Relaxed structures: Pm-3m PrCd(110) on Pnma Sb2S3(100)

2 cells of PrCd(110) on 1 of Sb2S3(100), with [001] along [010]; the film is strained by +3.0% and −0.3% in the plane and −0.8% along its normal. The learned potential PET-MAD placed the film on the substrate, for up to three pairs of terminations. DFT then relaxed up to 6 Å on each side of the interface, with the rest of the substrate held and the rest of the film rigid, and the same atoms of each slab alone.

The interface (10 Cd, 10 Pr, 24 S and 16 Sb atoms), relaxed in r2SCAN+rVV10:
60
Lattice="3.8389 0 0 0 11.2201 0 0 0 48" pbc="T T F"
S 0.951 2.081 6.6
Sb 2.872 0.428 7.29
S 2.871 4.945 7.341
S 0.956 9.772 8.417
Sb 0.952 3.829 8.528
Sb 2.875 7.598 9.278
S 2.874 1.307 9.56
S 0.954 6.249 10.312
Sb 0.949 10.801 10.653
S 2.873 9.023 11.328
S 0.96 3.47 12.331
Sb 2.879 5.224 12.983
S 2.879 0.681 13.255
S 0.96 6.979 14.103
Sb 0.96 1.948 14.348
Sb 2.879 9.272 15.004
S 2.879 4.241 15.249
S 0.96 10.539 16.097
Sb 0.96 5.997 16.369
S 2.879 7.751 17.021
S 0.96 2.14 18.052
Sb 2.879 0.387 18.704
S 2.879 4.929 18.976
S 0.96 9.851 19.825
Sb 0.96 3.662 20.07
Sb 2.879 7.558 20.725
S 2.879 1.369 20.97
S 0.96 6.291 21.819
Sb 0.96 10.834 22.091
S 2.879 9.08 22.743
S 0.973 3.539 23.787
Sb 2.894 5.502 24.392
S 2.894 0.709 24.787
S 0.973 7.009 25.412
Sb 0.97 2.185 25.767
Sb 2.904 9.948 26.518
S 2.894 4.24 26.849
Sb 0.965 5.849 27.736
S 2.909 0.5 28.328
S 2.906 7.856 28.458
Pr 0.992 1.924 29.883
Pr 0.99 7.636 30.528
Cd 2.913 4.682 30.576
Cd 2.911 10.485 30.694
Cd 2.913 1.775 32.749
Pr 0.993 4.55 33.172
Cd 2.911 7.282 33.215
Pr 0.992 10.248 33.207
Pr 0.992 1.878 35.827
Cd 2.911 4.683 35.827
Pr 0.992 7.488 35.827
Cd 2.911 10.293 35.827
Pr 0.988 4.681 38.532
Pr 0.988 10.291 38.532
Cd 2.917 1.884 38.708
Cd 2.917 7.494 38.708
Cd 2.915 4.685 41.228
Cd 2.915 10.295 41.228
Pr 0.99 1.876 41.369
Pr 0.99 7.486 41.369

The strained slab of Pm-3m PrCd(110) alone (10 Cd and 10 Pr atoms), relaxed in r2SCAN+rVV10:
20
Lattice="3.8389 0 0 0 11.2201 0 0 0 25.6" pbc="T T F"
Cd 2.925 4.711 7.4
Cd 2.925 10.321 7.4
Pr 1.005 1.905 7.506
Pr 1.005 7.516 7.506
Cd 2.925 1.906 10.105
Pr 1.006 4.711 10.052
Cd 2.925 7.516 10.105
Pr 1.006 10.321 10.052
Pr 1.005 1.904 12.796
Cd 2.925 4.709 12.796
Pr 1.005 7.514 12.796
Cd 2.925 10.319 12.796
Pr 1.001 4.707 15.501
Pr 1.001 10.317 15.501
Cd 2.93 1.91 15.677
Cd 2.93 7.52 15.677
Cd 2.928 4.711 18.197
Cd 2.928 10.321 18.197
Pr 1.003 1.902 18.338
Pr 1.003 7.512 18.338
